Relaxed surfaces of Cs5RbPtTe2 (Amm2)

Miller indices refer to the conventional cell with roughly a = 5.4 Å, b = 16.2 Å, c = 9.3 Å. A slab's termination, or an adsorbate's site, needn't be the most stable one. Unless it was free, the lattice is the bulk crystal's, which may come from another functional.

A (031) slab (15 Cs, 3 Pt, 3 Rb and 6 Te atoms), relaxed in r2SCAN+rVV10 with the first 12 atoms held:
27
Lattice="5.3316 0 0 0 16.2035 0 0 0 30.1956" pbc="T T F"
Cs 0 0.098 12.569
Cs 2.666 3.364 12.926
Cs 2.666 13.121 12.908
Cs 2.666 8.272 13.848
Te 0 5.582 14.746
Pt 2.666 0.115 14.835
Te 0 11.028 14.821
Cs 0 2.086 15.954
Rb 0 14.387 15.97
Cs 0 8.271 17.287
Cs 2.666 5.091 17.626
Cs 2.666 11.537 17.645
Cs 2.666 5.16 8.576
Cs 2.666 11.326 8.579
Cs 2.666 0.154 9.072
Te 0 13.572 9.941
Te 0 2.914 10.012
Pt 2.666 8.176 10.348
Cs 0 10.018 11.25
Rb 0 6.304 11.277
Cs 2.666 0.215 18.461
Te 0 2.962 19.524
Te 0 13.758 19.466
Pt 2.666 8.287 19.56
Rb 0 6.266 20.701
Cs 0 10.314 20.778
Cs 0 0.244 21.816

A (010) slab (10 Cs, 2 Pt, 2 Rb and 4 Te atoms), relaxed in r2SCAN+rVV10:
18
Lattice="5.3316 0 0 0 9.3136 0 0 0 31.1513" pbc="T T F"
Cs 2.666 2.319 8.21
Te 0 0.094 9.056
Cs 0 5.793 9.221
Pt 2.666 4.682 11.255
Rb 0 2.48 11.625
Cs 2.666 8.412 11.586
Cs 0 5.902 13.289
Te 0 0.144 14.323
Cs 2.666 2.929 14.716
Cs 2.666 7.586 16.435
Te 0 4.801 16.828
Cs 0 1.245 17.862
Rb 0 7.137 19.526
Cs 2.666 3.755 19.565
Pt 2.666 0.025 19.897
Cs 0 1.136 21.93
Te 0 4.751 22.096
Cs 2.666 6.976 22.941

A (031) slab (30 Cs, 6 Pt, 6 Rb and 12 Te atoms), relaxed in r2SCAN+rVV10 with the first 24 atoms held:
54
Lattice="10.6632 0 0 0 16.2035 0 0 0 30.5347" pbc="T T F"
Cs 0 8.414 12.908
Cs 5.332 8.414 12.908
Cs 2.666 5.235 13.247
Cs 7.997 5.235 13.247
Cs 2.666 11.681 13.266
Cs 7.997 11.681 13.266
Cs 2.666 0.386 14.187
Cs 7.997 0.386 14.187
Te 0 13.899 15.085
Te 5.332 13.899 15.085
Te 0 3.141 15.16
Te 5.332 3.141 15.16
Pt 2.666 8.432 15.175
Pt 7.997 8.432 15.175
Rb 0 6.5 16.309
Rb 5.332 6.5 16.309
Cs 0 10.403 16.293
Cs 5.332 10.403 16.293
Cs 0 0.384 17.626
Cs 5.332 0.384 17.626
Cs 2.666 3.651 17.984
Cs 7.997 3.651 17.984
Cs 2.666 13.408 17.966
Cs 7.997 13.408 17.966
Cs 0 0.258 8.349
Cs 2.746 3.584 8.775
Cs 7.917 3.584 8.775
Cs 2.77 13.272 8.764
Cs 7.893 13.272 8.764
Cs 2.653 8.451 9.465
Cs 8.011 8.451 9.465
Te 0 5.638 10.141
Te 5.332 5.683 10.238
Te 0 11.274 10.189
Te 5.332 11.205 10.311
Pt 2.519 0.273 10.36
Pt 8.144 0.273 10.36
Cs 5.332 2.137 11.566
Rb 5.332 14.603 11.582
Cs 0 2.238 11.705
Rb 0 14.525 11.702
Cs 2.463 8.549 19.261
Cs 8.2 8.549 19.261
Te 0 5.685 19.67
Te 0 11.454 19.726
Pt 2.684 0.411 19.81
Pt 7.98 0.411 19.81
Te 5.332 5.875 19.757
Te 5.332 11.309 19.817
Cs 5.332 2.465 21.129
Rb 0 14.614 21.107
Rb 5.332 14.586 21.053
Cs 0 2.425 21.207
Cs 5.332 8.579 22.194

A (102) slab (15 Cs, 3 Pt, 3 Rb and 6 Te atoms), relaxed in r2SCAN+rVV10 with the first 9 atoms held:
27
Lattice="10.8395 0 0 -1.5933 10.7217 0 0 0 25.1377" pbc="T T F"
Rb 7.6 8.813 11.697
Pt 5.327 6.177 11.764
Cs 1.085 1.259 12.433
Cs 5.015 2.81 12.664
Cs 2.042 5.374 12.664
Cs 8.577 4.921 13.105
Cs 3.607 9.207 13.105
Te 8.149 1.003 13.44
Te -0.206 8.208 13.44
Rb 0.931 1.08 8.001
Pt 8.054 9.339 8.653
Cs 7.798 6.027 8.951
Cs 4.815 8.6 8.951
Cs 3.729 4.324 9.123
Te 4.14 0.689 9.648
Te 0.073 4.197 9.648
Cs 8.063 1.55 9.725
Cs 0.348 8.203 9.725
Pt 2.568 2.978 15.064
Rb 4.782 5.545 15.718
Cs 7.421 8.605 15.938
Cs 10.258 2.282 16.265
Cs 0.749 10.482 16.265
Cs 5.958 1.77 16.644
Cs 0.875 6.154 16.644
Te 8.08 5.014 16.759
Te 3.772 8.729 16.759

A (001) slab (15 Cs, 3 Pt, 3 Rb and 6 Te atoms), relaxed in r2SCAN+rVV10 with the first 12 atoms held:
27
Lattice="5.3316 0 0 0 16.4173 0 0 0 29.8907" pbc="T T F"
Cs 2.666 4.927 12.387
Cs 2.666 11.49 12.387
Rb 0 8.209 12.847
Cs 0 1.963 14.13
Cs 0 14.455 14.13
Te 0 5.516 15.161
Te 0 10.901 15.161
Pt 2.666 0 15.264
Cs 2.666 8.209 16.152
Cs 2.666 3.281 17.044
Cs 2.666 13.136 17.044
Rb 0 0 17.504
Rb 0 0 8.427
Cs 0 6.178 9.354
Cs 0 10.239 9.354
Te 0 2.697 10.536
Te 0 13.721 10.536
Pt 2.666 8.209 10.588
Cs 2.666 0 11.609
Cs 0 6.334 18.753
Cs 0 10.083 18.753
Pt 2.666 8.209 19.708
Te 0 2.747 19.942
Te 0 13.67 19.942
Cs 2.666 0 20.856
Cs 2.666 5.001 21.37
Cs 2.666 11.417 21.37

A (131) slab (15 Cs, 3 Pt, 3 Rb and 6 Te atoms), relaxed in r2SCAN+rVV10 with the first 9 atoms held:
27
Lattice="10.7317 0 0 1.3926 10.7496 0 0 0 25.3501" pbc="T T F"
Te 1.333 2.403 11.723
Te 9.415 9.503 11.78
Cs 0.868 6.271 12.128
Cs 5.684 10.556 12.114
Cs 4.479 4.123 12.628
Rb 7.407 6.704 12.64
Cs 8.332 2.557 12.818
Pt 4.139 7.48 13.557
Cs 1.831 10.109 13.627
Te 1.273 6.43 8.447
Te 5.548 10.254 8.431
Cs 3.533 3.241 8.53
Cs 8.384 7.557 8.511
Cs 7.197 1.176 8.993
Cs 1.899 10.042 9.148
Rb 9.977 3.814 9.168
Cs 4.598 7.005 9.816
Pt 6.845 4.347 10.263
Cs 1.41 2.864 15.459
Te 9.299 5.525 15.54
Cs 8.936 9.515 15.491
Te 5.27 1.922 15.622
Cs 5.677 5.575 16.151
Rb 4.546 9.976 16.258
Cs 1.633 7.332 16.408
Pt 12.028 10.655 16.668
Cs 8.533 2.331 17.507

A (111) slab (30 Cs, 6 Pt, 6 Rb and 12 Te atoms), relaxed in r2SCAN+rVV10 with the first 20 atoms held:
54
Lattice="10.7317 0 0 -2.6488 17.0569 0 0 0 29.7408" pbc="T T F"
Cs -0.438 8.055 12.644
Cs 3.603 16.584 12.644
Cs 3.173 5.894 13.078
Cs 7.215 14.422 13.078
Rb 7.366 5.712 13.724
Rb 0.676 14.24 13.724
Te 5.358 2.808 14.1
Te -1.333 11.337 14.1
Cs 9.09 1.988 14.841
Cs 2.399 10.516 14.841
Pt -0.097 5.386 14.88
Pt 3.944 13.914 14.88
Te 5.358 7.991 15.561
Te -1.333 16.52 15.561
Cs 2.211 3.022 16.032
Cs 6.252 11.55 16.032
Cs 9.09 8.304 16.621
Cs 2.399 16.833 16.621
Cs 2.211 6.8 17.097
Cs 6.252 15.329 17.097
Cs 3.212 0.968 8.275
Cs 0.353 6.973 8.747
Cs 4.491 15.415 8.766
Rb 5.059 7.22 9.189
Rb -1.909 15.298 9.384
Te 2.953 4.273 9.555
Te 6.73 12.605 9.686
Cs -0.392 11.684 10.395
Pt 1.291 15.46 10.423
Cs 6.566 3.458 10.464
Pt 8.116 6.55 10.6
Te 9.357 0.664 10.866
Te 2.581 9.158 10.966
Cs -0.302 4.171 11.496
Cs 3.519 12.663 11.469
Cs 6.471 9.564 12.026
Cs 2.379 1.107 12.213
Cs 5.909 4.644 17.502
Cs -0.879 13.237 17.68
Rb 3.149 12.9 18.243
Rb 9.925 4.449 18.399
Te 8.09 1.465 18.722
Te 1.277 9.917 18.763
Cs 5.118 9.472 19.14
Pt 6.518 12.63 19.149
Cs 1.125 0.676 19.276
Pt 2.701 4.283 19.368
Te 1.374 15.4 20.02
Te 7.887 7.013 20.114
Cs 4.948 1.769 20.612
Cs 8.876 10.787 20.701
Cs 5.044 15.191 20.92
Cs 0.692 6.976 20.988
Cs 4.773 5.754 21.41

A (120) slab (30 Cs, 6 Pt, 6 Rb and 12 Te atoms), relaxed in r2SCAN+rVV10 with the first 20 atoms held:
54
Lattice="10.8395 0 0 -2.8369 16.8206 0 0 0 29.7938" pbc="T T F"
Rb 5.647 5.11 12.661
Rb -1.191 13.52 12.661
Cs 9.641 3.719 13.11
Cs 2.803 12.129 13.11
Cs 1.609 0.453 13.73
Cs 5.61 8.863 13.73
Te 2.614 3.99 14.128
Te 6.615 12.4 14.128
Cs 5.538 1.501 14.897
Pt 7.921 6.509 14.897
Cs -1.3 9.912 14.897
Pt 1.082 14.919 14.897
Te 9.314 0.802 15.666
Te 2.476 9.213 15.666
Cs 0.366 6.201 16.063
Cs 4.367 14.611 16.063
Cs 4.671 6.083 16.684
Cs -2.167 14.494 16.684
Rb 8.27 3.862 17.133
Rb 1.431 12.272 17.133
Rb 7.189 14.478 8.538
Cs 0.534 13.498 8.684
Cs 6.997 5.304 8.826
Cs 3.013 9.625 9.024
Cs 9.74 1.675 9.124
Te 4.096 13.365 9.56
Te -0.113 5.098 9.658
Cs 2.782 2.788 10.422
Pt -1.62 16.102 10.45
Pt 5.38 7.788 10.62
Cs 6.819 10.891 10.582
Te -0.113 10.65 10.962
Te 6.619 2.129 11.069
Cs 1.839 15.868 11.463
Cs 8.78 7.546 11.591
Cs 2.07 7.238 12.047
Cs 5.97 15.748 12.251
Cs 1.475 2.413 17.556
Cs 5.367 10.86 17.684
Cs 8.276 7.779 18.265
Cs 1.271 16.156 18.281
Te -1.5 11.248 18.732
Te 5.35 2.797 18.812
Pt 3.631 13.764 19.183
Cs 5.203 16.787 19.242
Pt -0.25 5.087 19.347
Cs 1.448 8.687 19.348
Te 5.06 7.887 20.114
Te -1.988 16.155 20.248
Cs 2.962 4.986 20.647
Cs 6.651 12.999 20.764
Cs 7.353 5.165 21.011
Cs 0.623 13.41 21.022
Rb -0.1 2.451 21.302

A (140) slab (40 Cs, 8 Pt, 8 Rb and 16 Te atoms), relaxed in r2SCAN+rVV10 with the first 34 atoms held:
72
Lattice="14.2398 0 0 6.0916 17.603 0 0 0 29.3891" pbc="T T F"
Cs 2.557 7.051 12.416
Cs 5.603 15.853 12.416
Te 11.083 1.166 12.561
Te 14.128 9.967 12.561
Cs 3.221 0.049 12.998
Cs 6.267 8.851 12.998
Cs 7.21 1.457 13.068
Pt 9.024 6.698 13.068
Cs 12.522 6.686 13.139
Cs 10.256 10.259 13.068
Pt 12.069 15.499 13.068
Cs 15.568 15.488 13.139
Te 3.986 3.622 13.576
Te 7.032 12.423 13.576
Cs 14.325 2.979 13.721
Cs 17.371 11.781 13.721
Rb 10.287 3.89 14.695
Rb 13.333 12.691 14.695
Cs 6.55 5.67 15.669
Cs 9.596 14.471 15.669
Te 3.881 8.586 15.813
Te 6.927 17.387 15.813
Cs 10.259 7.469 16.25
Cs 13.305 16.271 16.25
Cs 11.203 0.076 16.321
Pt 13.016 5.316 16.321
Cs 14.248 8.877 16.321
Pt 16.062 14.117 16.321
Cs 2.275 5.305 16.392
Cs 5.32 14.106 16.392
Te 7.978 2.24 16.828
Te 11.024 11.042 16.828
Cs 4.078 1.597 16.973
Cs 7.124 10.399 16.973
Rb 6.212 14.957 8.373
Cs 8.136 7.994 9.311
Te 9.978 11.308 9.342
Te 6.956 2.414 9.409
Cs 12.6 8.525 9.398
Cs 11.127 16.861 9.376
Cs 15.654 17.37 9.398
Cs 16.612 10.113 9.521
Cs 13.487 1.532 9.632
Cs 3.132 3.193 9.819
Te 17.307 13.921 10.017
Cs 6.174 11.487 10.056
Pt 7.894 17.073 10.088
Te 13.991 5.081 10.231
Pt 4.985 8.361 10.187
Cs 13.285 13.018 10.511
Cs 10.151 4.268 10.601
Rb 6.241 5.305 11.39
Rb 9.339 14.075 11.461
Rb 14.294 2.508 17.936
Rb 17.375 11.312 17.985
Cs 10.623 4.098 18.816
Cs 13.586 12.927 18.848
Te 8.099 7.078 19.153
Pt 6.057 12.909 19.193
Pt 3.008 3.985 19.303
Cs 7.056 16.105 19.314
Te 10.994 16.152 19.378
Cs 4.279 7.734 19.571
Cs 6.286 3.98 19.761
Cs 8.398 0.137 19.944
Cs 14.569 5.88 19.942
Cs 9.208 12.726 19.86
Cs 11.262 9.004 20.025
Te 15.003 9.556 19.985
Te 12.123 0.648 20.053
Cs 17.641 14.5 20.214
Rb 3.012 1.285 21.023

A (122) slab (20 Cs, 4 Pt, 4 Rb and 8 Te atoms), relaxed in r2SCAN+rVV10 with the first 15 atoms held:
36
Lattice="9.4376 0 0 -4.5956 13.3913 0 0 0 28.2974" pbc="T T F"
Cs -1.959 8.68 12.339
Te -0.078 5.273 12.416
Pt 4.612 1.45 13.042
Cs 8.345 1.493 12.985
Rb 1.122 11.54 12.98
Cs 5.76 4.755 13.098
Te 4.605 11.126 13.525
Cs 2.753 7.678 13.657
Cs 2.346 3.583 14.641
Te -0.078 9.519 15.641
Cs -1.959 12.925 15.564
Rb 5.717 2.394 16.206
Cs -1.093 5.738 16.211
Pt 4.612 5.696 16.267
Cs 5.76 9.001 16.323
Cs -2.496 9.916 8.21
Te -0.125 0.816 9.201
Cs 7.552 4.231 9.303
Cs 5.583 0.318 9.542
Rb 1.261 7.426 9.821
Te 4.805 6.883 9.928
Pt 0.052 10.509 10.014
Cs 3.534 10.614 9.999
Cs 2.59 3.365 10.515
Cs -2.256 12.739 11.539
Te -0.217 1.966 16.739
Cs 2.754 11.981 17.06
Cs 2.384 7.959 18.04
Cs 2.444 3.865 18.736
Te 4.433 0.59 18.894
Pt 4.995 10.199 19.078
Cs -0.891 10.18 19.379
Cs -3.718 13.212 19.803
Cs 7.322 2.907 19.915
Te -0.379 6.25 19.855
Rb 5.726 7.231 20.119

A (011) slab (10 Cs, 2 Pt, 2 Rb and 4 Te atoms), relaxed in r2SCAN+rVV10 with the first 7 atoms held:
18
Lattice="5.3316 0 0 0 9.4376 0 0 0 30.6982" pbc="T T F"
Cs 2.666 2.089 13.084
Te 0 4.92 13.55
Cs 0 8.52 14.407
Cs 0 2.496 16.344
Cs 2.666 5.935 16.291
Pt 2.666 0.23 16.362
Rb 0 8.562 18.31
Cs 0 6.687 7.936
Cs 2.666 1.52 8.373
Pt 2.666 4.843 8.695
Rb 0 3.736 10.297
Te 0 0.173 10.683
Cs 2.666 6.839 11.431
Te 0 5.101 19.13
Cs 2.666 2.215 19.412
Cs 2.666 7.316 21.237
Te 0 0.432 21.521
Cs 0 3.74 22.546

A (100) slab (15 Cs, 3 Pt, 3 Rb and 6 Te atoms), relaxed in r2SCAN+rVV10 with the first 9 atoms held:
27
Lattice="9.3136 0 0 -4.6568 8.2087 0 0 0 29.709" pbc="T T F"
Rb 2.273 0 13.522
Cs -1.1 1.963 13.522
Te 4.588 2.692 13.522
Te -0.069 5.516 13.522
Cs 3.557 6.246 13.522
Pt 0.033 0 16.187
Cs 5.579 0 16.187
Cs 1.814 3.281 16.187
Cs 6.47 4.927 16.187
Cs 8.041 2.213 7.693
Cs 3.385 5.996 7.693
Rb 2.482 0 8.096
Te 4.573 2.71 8.46
Te -0.084 5.498 8.46
Cs 5.743 0 10.792
Cs 1.716 3.188 10.817
Cs 6.373 5.02 10.817
Pt 0.005 0 10.886
Cs 8.122 2.02 18.608
Cs 3.465 6.188 18.608
Rb 2.301 0 18.674
Te 4.536 2.696 19.324
Te -0.121 5.513 19.324
Pt 9.237 0 21.084
Cs 5.975 0 21.562
Cs 1.503 2.875 21.553
Cs 6.159 5.333 21.553

A (051) slab (20 Cs, 4 Pt, 4 Rb and 8 Te atoms), relaxed in r2SCAN+rVV10 with the first 12 atoms held:
36
Lattice="5.3316 0 0 0 24.6886 0 0 0 29.6469" pbc="T T F"
Cs 2.666 17.765 12.536
Te 0 9.021 12.764
Pt 2.666 14.211 13.789
Cs 2.666 2.657 14.383
Cs 2.666 22.407 14.379
Rb 0 12.098 14.534
Cs 0 5.843 14.658
Te 0 19.595 14.746
Cs 0 15.932 15.264
Cs 2.666 8.981 15.633
Te 0 0.237 15.861
Pt 2.666 5.427 16.886
Cs 2.666 18.125 7.35
Cs 0 22.631 8.453
Cs 2.666 1.975 9.641
Te 0 17.936 9.642
Pt 2.666 23.198 10.523
Cs 2.666 6.541 11.314
Te 0 3.686 11.501
Rb 0 20.873 11.546
Cs 0 14.724 11.567
Cs 2.666 11.265 11.682
Cs 0 0.025 12.193
Cs 2.666 18.522 17.549
Rb 0 3.311 17.649
Te 0 10.643 17.692
Cs 0 21.684 17.858
Cs 0 7.172 18.589
Cs 2.666 0.036 18.744
Cs 2.666 13.33 18.712
Te 0 16.219 18.878
Pt 2.666 21.298 20.023
Te 0 1.815 20.838
Rb 0 19.025 20.891
Cs 2.666 4.112 21.262
Cs 0 22.958 21.741
